Relaxed crystal structures

Cu7Be (Fm-3m), relaxed in r2SCAN:
{"group": "Fm-3m", "cell": {"a": 7.079}, "sites": [["Cu", "4a", 0, 0, 0], ["Cu", "24d", 0, 0.25, 0.25], ["Be", "4b", 0.5, 0.5, 0.5]]}

Cu15Be (Im-3m), relaxed in r2SCAN:
{"group": "Im-3m", "cell": {"a": 7.116}, "sites": [["Be", "2a", 0, 0, 0], ["Cu", "6b", 0, 0.5, 0.5], ["Cu", "24h", 0, 0.2472, 0.2472]]}
